Relaxed structures from a DFT study of the reaction As (adatom) + Sb (top layer) → As (top layer) + Sb (adatom) (an adatom's exchange into the top layer) on clean GaSb(110)

They can include metastable forms and reference structures, such as a clean host or a free molecule. Learned potentials proposed many of the starting structures, and made any amorphous part.

A slab (AsGa30H12Sb30, net moment 1 μB), relaxed in r2SCAN+rVV10 with the first 24 atoms held:
73
Lattice="12.9505 0 0 0 12.2098 0 0 0 25" pbc="T T F"
H 2.158 3.586 6
H 6.475 3.586 6
H 10.792 3.586 6
H 2.158 9.691 6
H 6.475 9.691 6
H 10.792 9.691 6
H 0 0.906 6.123
H 4.317 0.906 6.123
H 8.634 0.906 6.123
H 0 7.011 6.123
H 4.317 7.011 6.123
H 8.634 7.011 6.123
Ga 0 0 7.404
Ga 4.317 0 7.404
Ga 8.634 0 7.404
Sb 2.158 4.579 7.404
Sb 6.475 4.579 7.404
Sb 10.792 4.579 7.404
Ga 0 6.105 7.404
Ga 4.317 6.105 7.404
Ga 8.634 6.105 7.404
Sb 2.158 10.684 7.404
Sb 6.475 10.684 7.404
Sb 10.792 10.684 7.404
Ga 2.166 2.973 9.523
Ga 6.47 2.977 9.525
Ga 10.794 2.966 9.523
Ga 2.17 9.08 9.519
Ga 6.464 9.075 9.517
Ga 10.79 9.076 9.513
Sb 0.008 1.449 9.571
Sb 4.32 1.44 9.586
Sb 8.626 1.451 9.567
Sb 4.316 7.542 9.579
Sb 0.003 7.562 9.564
Sb 8.63 7.555 9.573
Sb 2.165 4.479 11.715
Sb 6.473 4.476 11.725
Sb 10.802 4.502 11.698
Ga 0.019 6.015 11.677
Ga 4.321 6.015 11.72
Ga 8.624 6.006 11.694
Sb 2.175 10.578 11.714
Sb 6.455 10.558 11.722
Sb 10.79 10.6 11.682
Ga 0.017 12.105 11.685
Ga 4.32 12.143 11.749
Ga 8.606 12.087 11.665
Sb 0.013 1.446 13.824
Sb 8.628 1.441 13.786
Sb 8.671 7.55 13.825
Sb 12.93 7.573 13.796
Sb 4.314 1.516 13.903
Ga 10.804 2.988 13.88
Sb 4.314 7.537 13.887
Ga 2.159 9.091 13.934
Ga 10.795 9.134 13.896
Ga 2.129 3.05 13.97
Ga 6.507 3.038 13.98
Ga 6.487 9.072 13.953
Ga 4.317 11.672 15.527
Ga 8.643 11.682 15.501
Ga 12.947 11.665 15.518
Ga 4.289 5.538 15.606
Ga 8.757 5.847 15.835
Ga 12.829 5.895 15.811
Sb 2.005 4.324 16.324
Sb 6.583 4.324 16.336
Sb 2.156 10.376 16.277
Sb 6.487 10.39 16.278
Sb 10.789 10.371 16.266
Sb 10.343 3.42 16.448
As 10.832 5.866 17.245

A slab (AsGa30H12Sb30, net moment 1 μB), relaxed in r2SCAN+rVV10 with the first 24 atoms held:
73
Lattice="12.9505 0 0 0 12.2098 0 0 0 25" pbc="T T F"
H 2.158 3.586 6
H 6.475 3.586 6
H 10.792 3.586 6
H 2.158 9.691 6
H 6.475 9.691 6
H 10.792 9.691 6
H 0 0.906 6.123
H 4.317 0.906 6.123
H 8.634 0.906 6.123
H 0 7.011 6.123
H 4.317 7.011 6.123
H 8.634 7.011 6.123
Ga 0 0 7.404
Ga 4.317 0 7.404
Ga 8.634 0 7.404
Sb 2.158 4.579 7.404
Sb 6.475 4.579 7.404
Sb 10.792 4.579 7.404
Ga 0 6.105 7.404
Ga 4.317 6.105 7.404
Ga 8.634 6.105 7.404
Sb 2.158 10.684 7.404
Sb 6.475 10.684 7.404
Sb 10.792 10.684 7.404
Ga 2.158 2.977 9.517
Ga 6.489 2.98 9.521
Ga 10.778 2.98 9.521
Ga 2.158 9.053 9.491
Ga 6.485 9.077 9.53
Ga 10.783 9.077 9.53
Sb 8.634 1.437 9.585
Sb 4.326 1.464 9.562
Sb 12.941 1.464 9.562
Sb 4.328 7.547 9.576
Sb 8.634 7.534 9.592
Sb 12.94 7.547 9.576
Sb 2.158 10.64 11.609
Sb 2.158 4.49 11.699
Sb 6.485 4.458 11.732
Sb 10.782 4.458 11.732
Ga 4.336 6.001 11.702
Ga 12.932 6 11.702
Sb 6.48 10.573 11.731
Sb 10.787 10.573 11.732
Ga 4.348 12.126 11.674
Ga 8.634 12.111 11.723
Ga 12.919 12.126 11.674
Ga 8.634 6.026 11.758
Ga 2.158 9.092 13.717
Sb 0.03 1.404 13.835
Sb 4.287 1.404 13.835
Sb 4.327 7.574 13.837
Sb 12.939 7.574 13.838
Sb 8.634 1.433 13.887
Ga 2.159 2.978 13.891
Sb 8.633 7.616 13.905
Ga 6.453 2.952 13.952
Ga 10.814 2.951 13.952
Ga 6.459 9.163 14.012
Ga 10.807 9.163 14.012
Ga 0.011 5.562 15.512
Ga 4.307 5.562 15.511
Ga 8.635 5.56 15.523
Ga 8.633 11.69 15.646
Ga 0.106 11.806 15.773
Ga 4.209 11.807 15.774
Sb 2.159 9.998 16.238
Sb 2.159 4.241 16.251
Sb 6.465 4.276 16.274
Sb 10.804 4.274 16.275
Sb 6.408 10.433 16.377
Sb 10.857 10.434 16.377
As 2.158 0.382 17.052

A slab (AsGa30H12Sb30, net moment 1 μB), relaxed in r2SCAN+rVV10 with the first 24 atoms held:
73
Lattice="12.9505 0 0 0 12.2098 0 0 0 25" pbc="T T F"
H 2.158 3.586 6
H 6.475 3.586 6
H 10.792 3.586 6
H 2.158 9.691 6
H 6.475 9.691 6
H 10.792 9.691 6
H 0 0.906 6.123
H 4.317 0.906 6.123
H 8.634 0.906 6.123
H 0 7.011 6.123
H 4.317 7.011 6.123
H 8.634 7.011 6.123
Ga 0 0 7.404
Ga 4.317 0 7.404
Ga 8.634 0 7.404
Sb 2.158 4.579 7.404
Sb 6.475 4.579 7.404
Sb 10.792 4.579 7.404
Ga 0 6.105 7.404
Ga 4.317 6.105 7.404
Ga 8.634 6.105 7.404
Sb 2.158 10.684 7.404
Sb 6.475 10.684 7.404
Sb 10.792 10.684 7.404
Ga 6.476 2.949 9.493
Ga 2.149 2.971 9.529
Ga 10.801 2.973 9.53
Ga 2.144 9.084 9.52
Ga 6.476 9.081 9.517
Ga 10.805 9.086 9.522
Sb -0.001 1.43 9.592
Sb 4.307 1.442 9.576
Sb 8.645 1.442 9.577
Sb -0.001 7.541 9.584
Sb 4.307 7.569 9.559
Sb 8.643 7.567 9.562
Sb 6.474 4.533 11.613
Sb 2.154 4.468 11.729
Sb 10.796 4.467 11.733
Ga 0 6.006 11.724
Ga 4.287 6.021 11.669
Ga 8.663 6.02 11.676
Sb 2.148 10.564 11.73
Sb 6.477 10.594 11.7
Sb 10.803 10.564 11.734
Ga 4.298 12.104 11.701
Ga 8.653 12.109 11.708
Ga 0 12.134 11.76
Ga 6.462 2.996 13.735
Sb 4.302 1.464 13.838
Sb 8.637 1.474 13.844
Sb 4.347 7.509 13.826
Sb 8.605 7.509 13.836
Sb -0.001 1.515 13.907
Sb 0.004 7.537 13.887
Ga 2.183 9.056 13.947
Ga 6.474 9.083 13.892
Ga 2.176 3.061 14.013
Ga 10.774 3.062 14.018
Ga 10.772 9.054 13.952
Ga 0 11.665 15.521
Ga 4.326 11.66 15.513
Ga 8.622 11.663 15.511
Ga 0.018 5.584 15.65
Ga 4.436 5.73 15.787
Ga 8.533 5.702 15.77
Sb 6.506 3.909 16.252
Sb 6.475 10.338 16.253
Sb 2.166 10.375 16.272
Sb 10.783 10.38 16.273
Sb 2.247 4.332 16.376
Sb 10.739 4.337 16.379
As 6.467 6.507 17.053

A slab (AsGa30H12Sb30, net moment 1 μB), relaxed in r2SCAN+rVV10 with the first 24 atoms held:
73
Lattice="12.9505 0 0 0 12.2098 0 0 0 25" pbc="T T F"
H 2.158 3.586 6
H 6.475 3.586 6
H 10.792 3.586 6
H 2.158 9.691 6
H 6.475 9.691 6
H 10.792 9.691 6
H 0 0.906 6.123
H 4.317 0.906 6.123
H 8.634 0.906 6.123
H 0 7.011 6.123
H 4.317 7.011 6.123
H 8.634 7.011 6.123
Ga 0 0 7.404
Ga 4.317 0 7.404
Ga 8.634 0 7.404
Sb 2.158 4.579 7.404
Sb 6.475 4.579 7.404
Sb 10.792 4.579 7.404
Ga 0 6.105 7.404
Ga 4.317 6.105 7.404
Ga 8.634 6.105 7.404
Sb 2.158 10.684 7.404
Sb 6.475 10.684 7.404
Sb 10.792 10.684 7.404
Ga 2.167 2.97 9.521
Ga 6.466 2.982 9.532
Ga 10.79 2.96 9.491
Ga 2.174 9.072 9.519
Ga 6.469 9.084 9.523
Ga 10.787 9.072 9.516
Sb 0.004 1.443 9.562
Sb 4.322 1.427 9.593
Sb 8.625 1.442 9.582
Sb 4.323 7.548 9.579
Sb 0.007 7.566 9.57
Sb 8.62 7.563 9.572
Sb 10.777 4.554 11.61
Ga 0.026 12.052 11.635
Sb 2.164 4.505 11.698
Sb 6.45 4.508 11.726
Ga 0.015 6.048 11.712
Ga 8.603 6.047 11.717
Sb 2.174 10.536 11.733
Sb 10.794 10.553 11.714
Ga 4.33 12.077 11.722
Ga 8.625 12.081 11.695
Ga 4.296 6.073 11.757
Sb 6.489 10.528 11.751
Ga 10.826 2.921 13.65
Sb 0.015 1.417 13.701
Sb 4.312 1.441 13.846
Sb 8.64 1.43 13.817
Ga 2.147 2.969 13.864
Ga 6.482 2.962 13.897
Sb 8.681 7.51 13.942
Sb 0.005 7.571 13.906
Sb 4.271 7.631 13.938
Ga 6.496 9.091 14.039
Ga 10.8 9.15 14
Ga 2.099 9.247 14.103
Ga 0.213 5.513 15.527
Ga 4.365 5.555 15.526
Ga 8.61 5.418 15.573
Ga 4.205 11.71 15.615
Ga 8.612 11.74 15.633
Ga 12.686 0.092 15.933
Sb 10.945 4.115 16.043
Sb 2.272 4.148 16.287
Sb 6.457 4.157 16.308
Sb 10.769 10.435 16.32
Sb 6.412 10.453 16.338
Sb 1.917 10.681 16.385
As 11.069 1.626 17.146

A slab (AsGa30H12Sb30, net moment 1 μB), relaxed in r2SCAN+rVV10 with the first 24 atoms held:
73
Lattice="12.9505 0 0 0 12.2098 0 0 0 25" pbc="T T F"
H 2.158 3.586 6
H 6.475 3.586 6
H 10.792 3.586 6
H 2.158 9.691 6
H 6.475 9.691 6
H 10.792 9.691 6
H 0 0.906 6.123
H 4.317 0.906 6.123
H 8.634 0.906 6.123
H 0 7.011 6.123
H 4.317 7.011 6.123
H 8.634 7.011 6.123
Ga 0 0 7.404
Ga 4.317 0 7.404
Ga 8.634 0 7.404
Sb 2.158 4.579 7.404
Sb 6.475 4.579 7.404
Sb 10.792 4.579 7.404
Ga 0 6.105 7.404
Ga 4.317 6.105 7.404
Ga 8.634 6.105 7.404
Sb 2.158 10.684 7.404
Sb 6.475 10.684 7.404
Sb 10.792 10.684 7.404
Ga 2.164 2.967 9.517
Ga 6.481 2.98 9.523
Ga 10.777 2.968 9.52
Ga 2.16 9.065 9.491
Ga 6.484 9.087 9.533
Ga 10.783 9.074 9.52
Sb 8.627 1.444 9.578
Sb 4.33 1.457 9.573
Sb 12.944 1.461 9.57
Sb 4.325 7.547 9.582
Sb 8.628 7.532 9.593
Sb 12.946 7.548 9.561
Ga 12.926 5.948 11.635
Sb 2.174 10.658 11.61
Sb 2.157 4.447 11.716
Sb 10.777 4.432 11.733
Ga 4.324 5.978 11.696
Ga 8.621 5.972 11.722
Sb 6.501 10.613 11.726
Sb 10.787 10.61 11.697
Ga 4.347 12.152 11.718
Ga 12.936 12.153 11.713
Sb 6.461 4.424 11.751
Ga 8.655 12.177 11.756
Sb 12.937 7.522 13.7
Ga 2.126 9.026 13.653
Sb 4.312 7.534 13.819
Sb 8.64 7.547 13.846
Sb 4.27 1.405 13.942
Sb 8.68 1.525 13.937
Sb 12.946 1.466 13.907
Ga 6.47 9.068 13.897
Ga 10.806 9.074 13.861
Ga 2.15 3.047 14.004
Ga 6.455 2.984 14.036
Ga 10.852 3.143 14.104
Ga 12.737 11.619 15.528
Ga 8.58 11.66 15.527
Ga 4.346 5.632 15.633
Ga 8.748 5.607 15.614
Ga 4.34 11.522 15.575
Ga 0.266 6.205 15.937
Sb 2.005 10.222 16.044
Sb 2.183 4.336 16.321
Sb 6.544 4.344 16.337
Sb 6.492 10.258 16.31
Sb 10.677 10.252 16.283
Sb 11.036 4.58 16.387
As 1.877 7.736 17.156

A slab (AsGa30H12Sb30, net moment 1 μB), relaxed in r2SCAN+rVV10 with the first 24 atoms held:
73
Lattice="12.9505 0 0 0 12.2098 0 0 0 25" pbc="T T F"
H 2.158 3.586 6
H 6.475 3.586 6
H 10.792 3.586 6
H 2.158 9.691 6
H 6.475 9.691 6
H 10.792 9.691 6
H 0 0.906 6.123
H 4.317 0.906 6.123
H 8.634 0.906 6.123
H 0 7.011 6.123
H 4.317 7.011 6.123
H 8.634 7.011 6.123
Ga 0 0 7.404
Ga 4.317 0 7.404
Ga 8.634 0 7.404
Sb 2.158 4.579 7.404
Sb 6.475 4.579 7.404
Sb 10.792 4.579 7.404
Ga 0 6.105 7.404
Ga 4.317 6.105 7.404
Ga 8.634 6.105 7.404
Sb 2.158 10.684 7.404
Sb 6.475 10.684 7.404
Sb 10.792 10.684 7.404
Ga 2.156 2.961 9.515
Ga 6.479 2.964 9.515
Ga 10.791 2.972 9.522
Ga 2.154 9.076 9.51
Ga 6.483 9.082 9.522
Ga 10.788 9.088 9.527
Sb 4.322 1.441 9.578
Sb 8.637 1.44 9.582
Sb 12.945 1.441 9.577
Sb 4.318 7.566 9.554
Sb 8.638 7.552 9.578
Sb 12.944 7.556 9.575
Ga 4.297 6.008 11.65
Sb 2.149 4.476 11.694
Sb 6.468 4.509 11.677
Sb 10.794 4.466 11.721
Ga 8.648 6.014 11.71
Ga 12.944 6.011 11.699
Sb 2.162 10.59 11.688
Sb 6.495 10.568 11.728
Sb 10.79 10.577 11.735
Ga 0 12.112 11.709
Ga 4.332 12.103 11.705
Ga 8.634 12.134 11.736
Sb 4.294 1.463 13.84
Sb 4.302 7.541 13.773
Sb 0.026 7.556 13.85
Sb 0.01 1.458 13.853
Sb 8.581 1.517 13.875
Ga 2.155 3.025 13.93
Ga 6.389 3.084 13.914
Sb 8.634 7.515 13.891
Ga 2.171 9.111 13.896
Ga 6.459 9.066 13.948
Ga 10.796 2.988 13.954
Ga 10.786 9.072 13.955
Ga 0.166 5.559 15.53
Ga 0.003 11.657 15.523
Ga 4.311 11.666 15.519
Ga 8.614 11.68 15.511
Ga 8.877 5.499 15.555
Ga 4.198 5.937 15.839
Sb 2.278 4.234 16.308
Sb 11.01 4.241 16.319
Sb 2.162 10.354 16.263
Sb 6.464 10.363 16.279
Sb 10.777 10.396 16.277
Sb 6.83 4.07 16.382
As 6.007 6.397 17.29

A slab (AsGa30H12Sb30, net moment 1 μB), relaxed in r2SCAN+rVV10 with the first 24 atoms held:
73
Lattice="12.9505 0 0 0 12.2098 0 0 0 25" pbc="T T F"
H 2.158 3.586 6
H 6.475 3.586 6
H 10.792 3.586 6
H 2.158 9.691 6
H 6.475 9.691 6
H 10.792 9.691 6
H 0 0.906 6.123
H 4.317 0.906 6.123
H 8.634 0.906 6.123
H 0 7.011 6.123
H 4.317 7.011 6.123
H 8.634 7.011 6.123
Ga 0 0 7.404
Ga 4.317 0 7.404
Ga 8.634 0 7.404
Sb 2.158 4.579 7.404
Sb 6.475 4.579 7.404
Sb 10.792 4.579 7.404
Ga 0 6.105 7.404
Ga 4.317 6.105 7.404
Ga 8.634 6.105 7.404
Sb 2.158 10.684 7.404
Sb 6.475 10.684 7.404
Sb 10.792 10.684 7.404
Ga 2.142 2.978 9.527
Ga 6.475 2.963 9.495
Ga 10.808 2.978 9.527
Ga 2.145 9.081 9.528
Ga 6.475 9.062 9.504
Ga 10.805 9.082 9.528
Sb 0 1.418 9.6
Sb 4.306 1.45 9.563
Sb 8.645 1.45 9.563
Sb 0 7.545 9.587
Sb 4.303 7.563 9.571
Sb 8.648 7.563 9.571
Sb 6.476 4.554 11.618
Ga 4.295 12.072 11.648
Ga 8.655 12.073 11.65
Sb 2.142 4.501 11.717
Sb 10.809 4.501 11.718
Ga 4.292 6.046 11.714
Ga 8.658 6.046 11.715
Sb 6.475 10.571 11.677
Ga 0 12.066 11.734
Ga 0 6.075 11.775
Sb 2.163 10.525 11.761
Sb 10.787 10.524 11.762
Sb 4.329 1.42 13.742
Sb 8.621 1.421 13.744
Ga 6.474 2.961 13.7
Sb 0 1.433 13.857
Ga 2.174 2.949 13.88
Ga 10.777 2.949 13.881
Sb 4.346 7.528 13.93
Sb 8.604 7.528 13.93
Ga 6.475 9.139 13.916
Sb 0.001 7.628 13.969
Ga 2.205 9.164 14.106
Ga 10.746 9.161 14.105
Ga 4.341 5.397 15.51
Ga 8.605 5.396 15.51
Ga 0 5.531 15.549
Ga 0.002 11.714 15.644
Ga 4.469 12.03 15.823
Ga 8.486 12.018 15.816
As 6.473 4.135 15.907
Sb 2.16 4.154 16.279
Sb 10.789 4.156 16.278
Sb 6.475 10.328 16.292
Sb 2.264 10.578 16.393
Sb 10.692 10.575 16.392
Sb 6.473 1.447 17.052
